Relaxed structures: CdAlBiTe

In CdAlBiTe, one Te atom in 7 was replaced by P, Se or Br. All runs used one cell of 28 atoms, in which the atoms and the lattice relaxed.

CdAlBiTe (R3m), relaxed in AM05 (VASP):
{"group": "R3m", "cell": {"a": 4.55, "c": 22.434}, "sites": [["Al", "3a", 0, 0, 0.4997], ["Bi", "3a", 0, 0, 0.1272], ["Cd", "3a", 0, 0, 0.9997], ["Te", "3a", 0, 0, 0.6185]]}

CdAlBiTe (R3m), relaxed in vdW-DF2 (VASP):
{"group": "R3m", "cell": {"a": 4.721, "c": 23.358}, "sites": [["Al", "3a", 0, 0, 0.5004], ["Bi", "3a", 0, 0, 0.8721], ["Cd", "3a", 0, 0, 0.9993], ["Te", "3a", 0, 0, 0.3831]]}

CdAlBiTe (R3m), relaxed in r2SCAN+D3(BJ)-ATM (our DFT code):
{"group": "R3m", "cell": {"a": 4.525, "c": 22.4}, "sites": [["Al", "3a", 0, 0, 0.5007], ["Bi", "3a", 0, 0, 0.8724], ["Cd", "3a", 0, 0, 0.9996], ["Te", "3a", 0, 0, 0.3822]]}

CdAlBiTe (R3m), relaxed in PBE0 (our DFT code):
{"group": "R3m", "cell": {"a": 4.54, "c": 22.467}, "sites": [["Al", "3a", 0, 0, 0.5006], ["Bi", "3a", 0, 0, 0.8723], ["Cd", "3a", 0, 0, 0.9998], ["Te", "3a", 0, 0, 0.3822]]}

CdAlBiTe (R3m), relaxed in HSE06 (our DFT code):
{"group": "R3m", "cell": {"a": 4.544, "c": 22.488}, "sites": [["Al", "3a", 0, 0, 0.5006], ["Bi", "3a", 0, 0, 0.8723], ["Cd", "3a", 0, 0, 0.9998], ["Te", "3a", 0, 0, 0.3823]]}

P substituting for Te in CdAlBiTe (R3m), 1 in 7, relaxed in r2SCAN (our DFT code):
{"group": "R3", "cell": {"a": 11.912, "c": 22.419}, "sites": [["Al", "3a", 0, 0, 0.7987], ["Al", "9b", 0.0479, 0.8081, 0.4527], ["Al", "9b", 0.1433, 0.4306, 0.7868], ["Bi", "3a", 0, 0, 0.4131], ["Bi", "9b", 0.0465, 0.8096, 0.0759], ["Bi", "9b", 0.1455, 0.4335, 0.4143], ["Cd", "3a", 0, 0, 0.2859], ["Cd", "9b", 0.042, 0.831, 0.9469], ["Cd", "9b", 0.1439, 0.4294, 0.2865], ["P", "3a", 0, 0, 0.9022], ["Te", "9b", 0.0483, 0.8063, 0.5707], ["Te", "9b", 0.1432, 0.4254, 0.9047]]}

P substituting for Te in CdAlBiTe (R3m), 1 in 7, relaxed in PBEsol (our DFT code):
{"group": "R3", "cell": {"a": 11.832, "c": 22.272}, "sites": [["Al", "3a", 0, 0, 0.3436], ["Al", "9b", 0.0456, 0.2358, 0.0226], ["Al", "9b", 0.1414, 0.715, 0.3567], ["Bi", "3a", 0, 0, 0.7301], ["Bi", "9b", 0.0449, 0.2325, 0.3958], ["Bi", "9b", 0.1426, 0.7129, 0.7342], ["Cd", "3a", 0, 0, 0.8573], ["Cd", "9b", 0.0477, 0.2374, 0.5236], ["Cd", "9b", 0.1635, 0.7087, 0.863], ["P", "3a", 0, 0, 0.2395], ["Te", "9b", 0.0515, 0.2414, 0.904], ["Te", "9b", 0.1395, 0.7149, 0.2381]]}

P substituting for Te in CdAlBiTe (R3m), 1 in 7, relaxed in vdW-DF2 (VASP):
{"group": "R3", "cell": {"a": 12.374, "c": 23.24}, "sites": [["Al", "3a", 0, 0, 0.3434], ["Al", "9b", 0.0457, 0.2356, 0.0226], ["Al", "9b", 0.1414, 0.7144, 0.3568], ["Bi", "3a", 0, 0, 0.7294], ["Bi", "9b", 0.0455, 0.2334, 0.3944], ["Bi", "9b", 0.143, 0.713, 0.7333], ["Cd", "3a", 0, 0, 0.8567], ["Cd", "9b", 0.0481, 0.2371, 0.5225], ["Cd", "9b", 0.1648, 0.7087, 0.8628], ["P", "3a", 0, 0, 0.2416], ["Te", "9b", 0.0508, 0.2412, 0.9057], ["Te", "9b", 0.1398, 0.7152, 0.2397]]}

P substituting for Te in CdAlBiTe (R3m), 1 in 7, relaxed in r2SCAN+D3(BJ)-ATM (our DFT code):
{"group": "R3", "cell": {"a": 11.852, "c": 22.327}, "sites": [["Al", "3a", 0, 0, 0.3443], ["Al", "9b", 0.046, 0.236, 0.0227], ["Al", "9b", 0.1414, 0.7147, 0.3568], ["Bi", "3a", 0, 0, 0.7297], ["Bi", "9b", 0.0453, 0.2331, 0.3953], ["Bi", "9b", 0.1429, 0.7132, 0.7337], ["Cd", "3a", 0, 0, 0.8568], ["Cd", "9b", 0.0476, 0.2373, 0.523], ["Cd", "9b", 0.1642, 0.7086, 0.8625], ["P", "3a", 0, 0, 0.2407], ["Te", "9b", 0.0514, 0.2413, 0.9048], ["Te", "9b", 0.1394, 0.7148, 0.2388]]}

P substituting for Te in CdAlBiTe (R3m), 1 in 7, relaxed in HSE06 (our DFT code):
{"group": "R3", "cell": {"a": 11.905, "c": 22.419}, "sites": [["Al", "3a", 0, 0, 0.3437], ["Al", "9b", 0.046, 0.2362, 0.0226], ["Al", "9b", 0.1415, 0.7147, 0.3567], ["Bi", "3a", 0, 0, 0.7298], ["Bi", "9b", 0.0454, 0.233, 0.3951], ["Bi", "9b", 0.1428, 0.7131, 0.7334], ["Cd", "3a", 0, 0, 0.8572], ["Cd", "9b", 0.0479, 0.2374, 0.5232], ["Cd", "9b", 0.1636, 0.7088, 0.8628], ["P", "3a", 0, 0, 0.2402], ["Te", "9b", 0.0509, 0.2411, 0.9049], ["Te", "9b", 0.1399, 0.715, 0.2389]]}

P substituting for Te in CdAlBiTe (R3m), 1 in 7, relaxed in LDA (CP2K):
{"group": "R3", "cell": {"a": 11.733, "c": 22.012}, "sites": [["Al", "3a", 0, 0, 0.6551], ["Al", "9b", 0.0483, 0.8083, 0.3092], ["Al", "9b", 0.1429, 0.4304, 0.6434], ["Bi", "3a", 0, 0, 0.2703], ["Bi", "9b", 0.0463, 0.8094, 0.9332], ["Bi", "9b", 0.1456, 0.4336, 0.2712], ["Cd", "3a", 0, 0, 0.1431], ["Cd", "9b", 0.0419, 0.8302, 0.8046], ["Cd", "9b", 0.1436, 0.4293, 0.1434], ["P", "3a", 0, 0, 0.7599], ["Te", "9b", 0.0483, 0.8059, 0.4283], ["Te", "9b", 0.1435, 0.4249, 0.7624]]}

Se substituting for Te in CdAlBiTe (R3m), 1 in 7, relaxed in r2SCAN (our DFT code):
{"group": "R3", "cell": {"a": 11.982, "c": 22.357}, "sites": [["Al", "3a", 0, 0, 0.6494], ["Al", "9b", 0.0476, 0.8089, 0.3078], ["Al", "9b", 0.1421, 0.4287, 0.6426], ["Bi", "3a", 0, 0, 0.2701], ["Bi", "9b", 0.0467, 0.8105, 0.9359], ["Bi", "9b", 0.1449, 0.4316, 0.2718], ["Cd", "3a", 0, 0, 0.1427], ["Cd", "9b", 0.0452, 0.8186, 0.8078], ["Cd", "9b", 0.1462, 0.4303, 0.1439], ["Se", "3a", 0, 0, 0.7592], ["Te", "9b", 0.0499, 0.8085, 0.4269], ["Te", "9b", 0.1414, 0.4259, 0.7615]]}

Se substituting for Te in CdAlBiTe (R3m), 1 in 7, relaxed in PBEsol (our DFT code):
{"group": "R3", "cell": {"a": 11.923, "c": 22.184}, "sites": [["Al", "3a", 0, 0, 0.7924], ["Al", "9b", 0.0477, 0.8089, 0.4508], ["Al", "9b", 0.1419, 0.4286, 0.7855], ["Bi", "3a", 0, 0, 0.4128], ["Bi", "9b", 0.0465, 0.8104, 0.0785], ["Bi", "9b", 0.145, 0.4318, 0.4142], ["Cd", "3a", 0, 0, 0.285], ["Cd", "9b", 0.0451, 0.8185, 0.9502], ["Cd", "9b", 0.146, 0.4301, 0.286], ["Se", "3a", 0, 0, 0.9032], ["Te", "9b", 0.0499, 0.8086, 0.5705], ["Te", "9b", 0.1416, 0.4259, 0.9051]]}

Se substituting for Te in CdAlBiTe (R3m), 1 in 7, relaxed in vdW-DF2 (VASP):
{"group": "R3", "cell": {"a": 12.443, "c": 23.206}, "sites": [["Al", "3a", 0, 0, 0.9215], ["Al", "9b", 0.0468, 0.2381, 0.5954], ["Al", "9b", 0.1425, 0.7145, 0.93], ["Bi", "3a", 0, 0, 0.301], ["Bi", "9b", 0.0468, 0.2352, 0.9659], ["Bi", "9b", 0.1438, 0.7133, 0.3017], ["Cd", "3a", 0, 0, 0.4285], ["Cd", "9b", 0.049, 0.2364, 0.0939], ["Cd", "9b", 0.1513, 0.7122, 0.4299], ["Se", "3a", 0, 0, 0.8132], ["Te", "9b", 0.0487, 0.2405, 0.4777], ["Te", "9b", 0.1419, 0.7163, 0.8121]]}

Se substituting for Te in CdAlBiTe (R3m), 1 in 7, relaxed in r2SCAN+D3(BJ)-ATM (our DFT code):
{"group": "R3", "cell": {"a": 11.925, "c": 22.257}, "sites": [["Al", "3a", 0, 0, 0.3507], ["Al", "9b", 0.0468, 0.238, 0.0241], ["Al", "9b", 0.1422, 0.7143, 0.3589], ["Bi", "3a", 0, 0, 0.7298], ["Bi", "9b", 0.0466, 0.235, 0.3949], ["Bi", "9b", 0.1438, 0.7133, 0.7308], ["Cd", "3a", 0, 0, 0.8573], ["Cd", "9b", 0.0493, 0.2364, 0.5228], ["Cd", "9b", 0.1521, 0.7118, 0.8588], ["Se", "3a", 0, 0, 0.2408], ["Te", "9b", 0.049, 0.2408, 0.9052], ["Te", "9b", 0.1418, 0.7166, 0.2398]]}

Se substituting for Te in CdAlBiTe (R3m), 1 in 7, relaxed in PBE0 (our DFT code):
{"group": "R3", "cell": {"a": 11.965, "c": 22.322}, "sites": [["Al", "3a", 0, 0, 0.6493], ["Al", "9b", 0.0476, 0.8089, 0.3079], ["Al", "9b", 0.1422, 0.4287, 0.6425], ["Bi", "3a", 0, 0, 0.2703], ["Bi", "9b", 0.0467, 0.8104, 0.9361], ["Bi", "9b", 0.1449, 0.4315, 0.2719], ["Cd", "3a", 0, 0, 0.1426], ["Cd", "9b", 0.0453, 0.8184, 0.8076], ["Cd", "9b", 0.1459, 0.4301, 0.1437], ["Se", "3a", 0, 0, 0.7593], ["Te", "9b", 0.0498, 0.8086, 0.4269], ["Te", "9b", 0.1416, 0.4261, 0.7614]]}

Se substituting for Te in CdAlBiTe (R3m), 1 in 7, relaxed in HSE06 (our DFT code):
{"group": "R3", "cell": {"a": 11.977, "c": 22.341}, "sites": [["Al", "3a", 0, 0, 0.6493], ["Al", "9b", 0.0476, 0.8089, 0.308], ["Al", "9b", 0.1422, 0.4287, 0.6425], ["Bi", "3a", 0, 0, 0.2704], ["Bi", "9b", 0.0467, 0.8104, 0.9361], ["Bi", "9b", 0.1449, 0.4315, 0.272], ["Cd", "3a", 0, 0, 0.1426], ["Cd", "9b", 0.0453, 0.8183, 0.8076], ["Cd", "9b", 0.1459, 0.43, 0.1437], ["Se", "3a", 0, 0, 0.7593], ["Te", "9b", 0.0497, 0.8086, 0.4269], ["Te", "9b", 0.1416, 0.4261, 0.7613]]}

Se substituting for Te in CdAlBiTe (R3m), 1 in 7, relaxed in LDA (CP2K):
{"group": "R3", "cell": {"a": 11.8, "c": 21.967}, "sites": [["Al", "3a", 0, 0, 0.7916], ["Al", "9b", 0.0477, 0.8089, 0.4503], ["Al", "9b", 0.1421, 0.4287, 0.7851], ["Bi", "3a", 0, 0, 0.4131], ["Bi", "9b", 0.0465, 0.8104, 0.0788], ["Bi", "9b", 0.1447, 0.4314, 0.4145], ["Cd", "3a", 0, 0, 0.2856], ["Cd", "9b", 0.0449, 0.8188, 0.9506], ["Cd", "9b", 0.146, 0.4299, 0.2865], ["Se", "3a", 0, 0, 0.9027], ["Te", "9b", 0.05, 0.8086, 0.5702], ["Te", "9b", 0.1417, 0.4258, 0.9048]]}

Br substituting for Te in CdAlBiTe (R3m), 1 in 7, relaxed in r2SCAN (our DFT code):
{"group": "R3", "cell": {"a": 12.078, "c": 22.599}, "sites": [["Al", "3a", 0, 0, 0.6416], ["Al", "9b", 0.0466, 0.8096, 0.3077], ["Al", "9b", 0.1415, 0.4264, 0.642], ["Bi", "3a", 0, 0, 0.2694], ["Bi", "9b", 0.0475, 0.8113, 0.9386], ["Bi", "9b", 0.1441, 0.4287, 0.2711], ["Br", "3a", 0, 0, 0.7549], ["Cd", "3a", 0, 0, 0.1422], ["Cd", "9b", 0.0499, 0.7998, 0.8127], ["Cd", "9b", 0.1464, 0.4302, 0.144], ["Te", "9b", 0.0504, 0.8113, 0.4262], ["Te", "9b", 0.1402, 0.4273, 0.7603]]}

Br substituting for Te in CdAlBiTe (R3m), 1 in 7, relaxed in PBEsol (our DFT code):
{"group": "R3", "cell": {"a": 12.011, "c": 22.375}, "sites": [["Al", "3a", 0, 0, 0.7852], ["Al", "9b", 0.0463, 0.8094, 0.4503], ["Al", "9b", 0.1411, 0.4261, 0.7848], ["Bi", "3a", 0, 0, 0.4118], ["Bi", "9b", 0.0473, 0.8115, 0.0812], ["Bi", "9b", 0.1444, 0.4287, 0.4137], ["Br", "3a", 0, 0, 0.8999], ["Cd", "3a", 0, 0, 0.2843], ["Cd", "9b", 0.0497, 0.8004, 0.9549], ["Cd", "9b", 0.1467, 0.4303, 0.2863], ["Te", "9b", 0.0505, 0.8116, 0.5697], ["Te", "9b", 0.1401, 0.4275, 0.904]]}

Br substituting for Te in CdAlBiTe (R3m), 1 in 7, relaxed in AM05 (VASP):
{"group": "R3", "cell": {"a": 12.099, "c": 22.504}, "sites": [["Al", "3a", 0, 0, 0.3573], ["Al", "9b", 0.0483, 0.2407, 0.0247], ["Al", "9b", 0.143, 0.7133, 0.3589], ["Bi", "3a", 0, 0, 0.7309], ["Bi", "9b", 0.049, 0.2378, 0.396], ["Bi", "9b", 0.1446, 0.714, 0.7282], ["Br", "3a", 0, 0, 0.2442], ["Cd", "3a", 0, 0, 0.8584], ["Cd", "9b", 0.0488, 0.2362, 0.5234], ["Cd", "9b", 0.1306, 0.7174, 0.8542], ["Te", "9b", 0.0454, 0.2385, 0.9058], ["Te", "9b", 0.1448, 0.7163, 0.2399]]}

Br substituting for Te in CdAlBiTe (R3m), 1 in 7, relaxed in vdW-DF2 (VASP):
{"group": "R3", "cell": {"a": 12.539, "c": 23.462}, "sites": [["Al", "3a", 0, 0, 0.6412], ["Al", "9b", 0.0469, 0.8098, 0.3079], ["Al", "9b", 0.1412, 0.4257, 0.6422], ["Bi", "3a", 0, 0, 0.27], ["Bi", "9b", 0.0477, 0.8115, 0.9394], ["Bi", "9b", 0.144, 0.4284, 0.2711], ["Br", "3a", 0, 0, 0.753], ["Cd", "3a", 0, 0, 0.1428], ["Cd", "9b", 0.0502, 0.7988, 0.8136], ["Cd", "9b", 0.146, 0.4302, 0.144], ["Te", "9b", 0.0502, 0.811, 0.4253], ["Te", "9b", 0.1404, 0.4273, 0.7594]]}

Br substituting for Te in CdAlBiTe (R3m), 1 in 7, relaxed in r2SCAN+D3(BJ)-ATM (our DFT code):
{"group": "R3", "cell": {"a": 12.012, "c": 22.492}, "sites": [["Al", "3a", 0, 0, 0.6414], ["Al", "9b", 0.0465, 0.8095, 0.3076], ["Al", "9b", 0.1414, 0.4264, 0.642], ["Bi", "3a", 0, 0, 0.2694], ["Bi", "9b", 0.0474, 0.8115, 0.9385], ["Bi", "9b", 0.1441, 0.4285, 0.2711], ["Br", "3a", 0, 0, 0.7553], ["Cd", "3a", 0, 0, 0.1423], ["Cd", "9b", 0.0495, 0.8011, 0.8127], ["Cd", "9b", 0.1468, 0.43, 0.144], ["Te", "9b", 0.0509, 0.8114, 0.4262], ["Te", "9b", 0.1403, 0.4271, 0.7603]]}

Br substituting for Te in CdAlBiTe (R3m), 1 in 7, relaxed in HSE06 (our DFT code):
{"group": "R3", "cell": {"a": 12.082, "c": 22.613}, "sites": [["Al", "3a", 0, 0, 0.3583], ["Al", "9b", 0.0484, 0.2402, 0.0249], ["Al", "9b", 0.1431, 0.7134, 0.3588], ["Bi", "3a", 0, 0, 0.7305], ["Bi", "9b", 0.0488, 0.2382, 0.3955], ["Bi", "9b", 0.1444, 0.7143, 0.7281], ["Br", "3a", 0, 0, 0.2453], ["Cd", "3a", 0, 0, 0.8578], ["Cd", "9b", 0.049, 0.2367, 0.5227], ["Cd", "9b", 0.1311, 0.7173, 0.8538], ["Te", "9b", 0.0459, 0.2388, 0.9067], ["Te", "9b", 0.1447, 0.7165, 0.2404]]}

Br substituting for Te in CdAlBiTe (R3m), 1 in 7, relaxed in LDA (CP2K):
{"group": "R3", "cell": {"a": 11.881, "c": 22.173}, "sites": [["Al", "3a", 0, 0, 0.784], ["Al", "9b", 0.0462, 0.8094, 0.4501], ["Al", "9b", 0.1416, 0.4266, 0.7844], ["Bi", "3a", 0, 0, 0.4122], ["Bi", "9b", 0.0474, 0.8114, 0.0811], ["Bi", "9b", 0.1439, 0.4282, 0.414], ["Br", "3a", 0, 0, 0.9], ["Cd", "3a", 0, 0, 0.285], ["Cd", "9b", 0.0491, 0.8028, 0.9549], ["Cd", "9b", 0.147, 0.4296, 0.2869], ["Te", "9b", 0.0512, 0.8119, 0.5696], ["Te", "9b", 0.1404, 0.4272, 0.9037]]}
